Relaxed structures from a DFT study of Zn on In's site at the coherent twin boundary on (111) in InAs (F-43m)

They can include metastable forms and reference structures, such as a clean host or a free molecule. Learned potentials proposed many of the starting structures, and made any amorphous part.

A guest at one site (As120In119Zn, charge -1), relaxed in r2SCAN:
240
Lattice="12.9594 -7.4821 0 0 14.9643 0 0 0 35.287" pbc="T T T"
As 0.002 0.003 2.475
As 6.484 -3.74 2.631
As 10.811 -3.746 2.624
As 4.311 -0.001 2.625
As 8.642 0.002 2.633
As 2.154 3.736 2.625
As 6.481 3.743 2.631
As 10.804 3.755 2.625
As 0.002 7.486 2.631
As 4.322 7.485 2.633
As 8.653 7.481 2.623
As 2.16 11.238 2.624
In 8.65 -4.99 3.496
In 10.804 -1.255 3.498
In 2.11 -1.214 3.474
In 6.472 -1.241 3.497
In 0.002 2.437 3.474
In 4.315 2.493 3.498
In 8.65 2.503 3.498
In 2.161 6.228 3.498
In 6.492 6.242 3.498
In 10.853 6.267 3.473
In 0.003 9.988 3.497
In 4.314 9.986 3.498
As 8.643 -4.986 6.15
As 2.156 -1.241 6.134
As 6.48 -1.244 6.15
As 0.001 2.491 6.133
As 6.482 6.239 6.15
As 10.806 6.241 6.133
As 4.32 9.98 6.15
As 10.801 -1.245 6.15
As 4.319 2.496 6.151
As 8.642 2.498 6.151
As 2.161 6.237 6.15
As 0.001 9.982 6.15
In 10.807 -6.235 7.03
In 4.313 -2.486 7.025
In 8.641 -2.492 7.032
In 2.156 1.247 7.031
In 6.481 1.251 7.032
In 10.803 1.25 7.032
In 0.002 4.982 7.025
In 4.323 4.99 7.032
In 8.65 4.996 7.025
In 2.16 8.733 7.032
In 6.482 8.734 7.032
In 0.002 12.479 7.031
As 10.799 -6.233 9.692
As 4.318 -2.49 9.688
As 8.639 -2.492 9.693
As 2.159 1.249 9.693
As 10.8 1.249 9.694
As 6.48 1.25 9.694
As 0 4.988 9.688
As 4.32 4.991 9.694
As 8.641 4.992 9.688
As 2.159 8.731 9.693
As 6.479 8.732 9.693
As 0 12.473 9.693
In 8.639 -4.986 10.572
In 2.159 -1.244 10.572
In 6.477 -1.245 10.571
In 10.8 -1.246 10.571
In -0.001 2.496 10.573
In 4.319 2.496 10.573
In 8.64 2.498 10.571
In 2.158 6.236 10.571
In 6.481 6.237 10.571
In 10.799 6.238 10.572
In -0.001 9.979 10.573
In 4.318 9.98 10.571
As 8.638 -4.987 13.221
As 12.958 -4.987 13.222
As 2.159 -1.246 13.222
As 6.478 -1.246 13.221
As 10.798 -1.246 13.22
As 4.318 2.495 13.222
As 8.638 2.496 13.221
As 12.958 2.496 13.222
As 2.158 6.236 13.221
As 6.478 6.236 13.221
As 10.798 6.237 13.221
As 4.318 9.978 13.221
In 12.958 -7.481 14.104
In 6.478 -3.74 14.104
In 10.798 -3.74 14.104
In 4.318 0.001 14.104
In 8.638 0.001 14.103
In 12.957 0.001 14.104
In 2.158 3.742 14.104
In 6.478 3.742 14.104
In 10.798 3.743 14.104
In 4.318 7.483 14.103
In 8.638 7.483 14.104
In 2.158 11.224 14.104
As 10.797 -3.742 16.752
As 4.317 -0.001 16.752
As 8.637 -0.001 16.751
As 12.957 -0.001 16.752
As 2.157 3.74 16.752
As 6.477 3.74 16.752
As 10.797 3.74 16.752
As 4.317 7.481 16.751
As 8.637 7.481 16.752
As 12.957 7.481 16.752
As 2.158 11.222 16.752
As 6.477 11.222 16.752
In 8.637 -2.495 17.637
In 12.956 -2.495 17.637
In 2.157 1.246 17.636
In 6.477 1.246 17.637
In 10.796 1.246 17.637
In 4.317 4.987 17.637
In 8.636 4.987 17.637
In 12.957 4.987 17.636
In 2.157 8.728 17.637
In 6.476 8.728 17.637
In 10.797 8.728 17.636
In 4.317 12.469 17.637
As 8.637 -2.497 20.283
As 12.957 -2.497 20.283
As 2.157 1.244 20.282
As 6.477 1.244 20.283
As 10.797 1.244 20.283
As 4.317 4.985 20.283
As 8.637 4.985 20.283
As 12.957 4.985 20.282
As 2.157 8.726 20.283
As 6.477 8.726 20.283
As 10.797 8.726 20.282
As 4.318 12.467 20.283
In 12.957 -4.991 21.168
In 6.477 -1.25 21.17
In 10.797 -1.25 21.17
In 4.317 2.491 21.169
In 8.637 2.491 21.17
In 12.957 2.491 21.169
In 2.157 6.232 21.17
In 6.477 6.232 21.17
In 10.797 6.232 21.168
In 4.317 9.973 21.17
In 8.637 9.973 21.168
In 2.157 13.714 21.169
As 6.478 -1.251 23.813
As 10.799 -1.25 23.812
As -0.001 2.49 23.811
As 4.318 2.49 23.812
As 8.638 2.491 23.813
As 2.158 6.231 23.813
As 6.479 6.231 23.813
As 10.799 6.231 23.811
As -0.001 9.973 23.812
As 4.319 9.973 23.813
As 8.639 9.972 23.811
As 2.159 13.714 23.811
In 10.799 -3.745 24.706
In 4.318 -0.004 24.707
In 8.638 -0.004 24.705
In 12.958 -0.002 24.707
In 2.158 3.737 24.707
In 6.477 3.736 24.707
In 10.798 3.738 24.706
In 4.318 7.478 24.705
In 8.639 7.478 24.706
In 12.958 7.478 24.706
In 2.158 11.22 24.706
In 6.48 11.218 24.707
As 10.803 -3.745 27.356
As 4.319 -0.003 27.357
As 8.641 -0.003 27.355
As 2.16 3.737 27.357
As 6.477 3.736 27.359
As 10.801 3.74 27.357
As 0.002 7.484 27.358
As 4.321 7.48 27.355
As 8.643 7.478 27.356
As 2.161 11.223 27.356
As 6.485 11.218 27.358
As 0.001 14.961 27.355
In 6.48 -1.25 28.243
In 10.802 -1.25 28.243
In 8.641 2.492 28.243
In 2.161 6.232 28.243
In 6.482 6.232 28.243
In 4.321 9.975 28.243
In 8.646 -4.993 28.251
In 0.002 2.489 28.252
In 4.317 2.489 28.253
In 10.803 6.233 28.252
In 0.002 9.979 28.252
In 2.159 13.716 28.252
As 8.656 -4.997 30.891
As 2.152 -1.242 30.888
As 6.48 -1.248 30.882
As 10.803 -1.25 30.882
As 0.002 2.482 30.887
As 4.308 2.485 30.893
As 8.643 2.495 30.882
As 2.161 6.233 30.882
As 6.484 6.234 30.882
As 10.811 6.24 30.887
As 0.002 9.991 30.892
As 4.321 9.978 30.882
In 10.81 -6.24 31.824
In 4.312 -2.488 31.767
In 8.64 -2.498 31.763
In 2.153 1.242 31.826
In 10.806 1.247 31.764
In 6.48 1.25 31.764
In 0.003 4.976 31.767
In 4.325 4.984 31.764
In 8.653 4.994 31.767
In 2.159 8.729 31.764
In 6.485 8.733 31.763
In 0.002 12.48 31.825
As 4.312 -2.487 34.408
As 8.654 -2.502 34.406
As 6.468 1.242 34.407
As 10.805 1.264 34.406
As 0.003 4.978 34.407
As 4.31 4.98 34.406
As 8.652 4.995 34.407
As 2.161 8.746 34.406
As 6.497 8.725 34.405
As 10.93 -6.307 34.451
As 2.034 1.175 34.453
As 0.002 12.619 34.452
In 10.809 -3.802 35.255
In 6.477 -3.736 35.267
Zn 0.003 0.002 35.274
In 4.264 0.028 35.257
In 8.643 0.002 35.271
In 2.157 3.68 35.257
In 6.489 3.746 35.267
In 10.854 3.78 35.257
In 0.003 7.477 35.267
In 4.323 7.484 35.271
In 8.7 7.51 35.255
In 2.111 11.262 35.256
